Relaxed structures: NbVI6

One point defect at a time was put into NbVI6: V-on-I antisite; Cu interstitial; Li interstitial. The perfect cell has 24 atoms. Its lattice was held, and the atoms relaxed.

NbVI6 (P-31m), spin-polarized, relaxed in r2SCAN+D3(BJ)-ATM:
{"group": "P-31m", "cell": {"a": 7.188, "c": 6.538}, "sites": [["I", "6k", 0, 0.3176, 0.2482], ["Nb", "1a", 0, 0, 0], ["V", "1b", 0, 0, 0.5]]}

A neutral V-on-I antisite in NbVI6 (P-31m), 24-atom cell, spin-polarized, relaxed in rVV10 (doubtful):
24
Lattice="-7.0661 0 -6.547 3.533 6.1194 -6.547 3.533 -6.1194 -6.547" pbc="T T T"
Nb 0.504 0 -18.889
V 1.997 0 -16.701
V -0.259 0 -16.409
I 4.503 0 -15.199
I 1.121 -2.053 -15.111
I 1.121 2.053 -15.111
I -2.458 0 -14.678
I -2.374 -4.258 -14.502
I -2.374 4.258 -14.502
Nb 0.016 0 -13.396
I 2.278 0 -11.686
I -1.04 -1.982 -11.576
I -1.04 1.982 -11.576
V 0.061 0 -9.858
I 1.228 -1.993 -8.257
I 1.228 1.993 -8.257
I -2.235 0 -8.24
Nb 0.072 0 -6.586
I 2.226 -4.169 -4.965
I -1.047 -2.031 -4.972
I -1.047 2.031 -4.972
I 2.226 4.169 -4.965
I 2.352 0 -4.872
V 0.009 0 -3.327

A neutral Cu interstitial in NbVI6 (P-31m), 24-atom cell, spin-polarized, relaxed in r2SCAN+D3(BJ):
{"group": "R32", "cell": {"a": 12.383, "c": 19.559}, "sites": [["Cu", "3a", 0, 0, 0], ["I", "18f", 0.1044, 0.5601, 0.2496], ["I", "18f", 0.1051, 0.8803, 0.2498], ["I", "18f", 0.1091, 0.8853, 0.9185], ["Nb", "9d", 0, 0.6642, 0], ["V", "9e", 0, 0.6637, 0.5]]}

A neutral Cu interstitial in NbVI6 (P-31m), 24-atom cell, spin-polarized, relaxed in rVV10 (doubtful):
{"group": "R32", "cell": {"a": 12.239, "c": 19.641}, "sites": [["Cu", "3b", 0, 0, 0.5], ["I", "18f", 0.1071, 0.5539, 0.084], ["I", "18f", 0.1076, 0.8838, 0.0829], ["I", "18f", 0.1093, 0.5563, 0.415], ["Nb", "9e", 0, 0.6616, 0.5], ["V", "9d", 0, 0.6671, 0]]}

A neutral Cu interstitial in NbVI6 (P-31m), 24-atom cell, spin-polarized, relaxed in r2SCAN+D3(BJ)-ATM (doubtful):
{"group": "R32", "cell": {"a": 12.45, "c": 19.614}, "sites": [["Cu", "3a", 0, 0, 0], ["I", "18f", 0.1032, 0.5605, 0.2495], ["I", "18f", 0.1037, 0.8788, 0.25], ["I", "18f", 0.1086, 0.885, 0.9187], ["Nb", "9d", 0, 0.6649, 0], ["V", "9e", 0, 0.6625, 0.5]]}

A neutral Li interstitial in NbVI6 (P-31m), 24-atom cell, spin-polarized, relaxed in r2SCAN+D3(BJ):
{"group": "R32", "cell": {"a": 12.383, "c": 19.559}, "sites": [["I", "18f", 0.1044, 0.5548, 0.5839], ["I", "18f", 0.1053, 0.5606, 0.25], ["I", "18f", 0.1066, 0.8809, 0.2495], ["Li", "3a", 0, 0, 0], ["Nb", "9d", 0, 0.6629, 0], ["V", "9e", 0, 0.6646, 0.5]]}

A neutral Li interstitial in NbVI6 (P-31m), 24-atom cell, spin-polarized, relaxed in r2SCAN+D3(BJ)-ATM (doubtful):
{"group": "R32", "cell": {"a": 12.45, "c": 19.614}, "sites": [["I", "18f", 0.1046, 0.5564, 0.5839], ["I", "18f", 0.1049, 0.5607, 0.2503], ["I", "18f", 0.1055, 0.879, 0.2499], ["Li", "3a", 0, 0, 0], ["Nb", "9d", 0, 0.6635, 0], ["V", "9e", 0, 0.6663, 0.5]]}
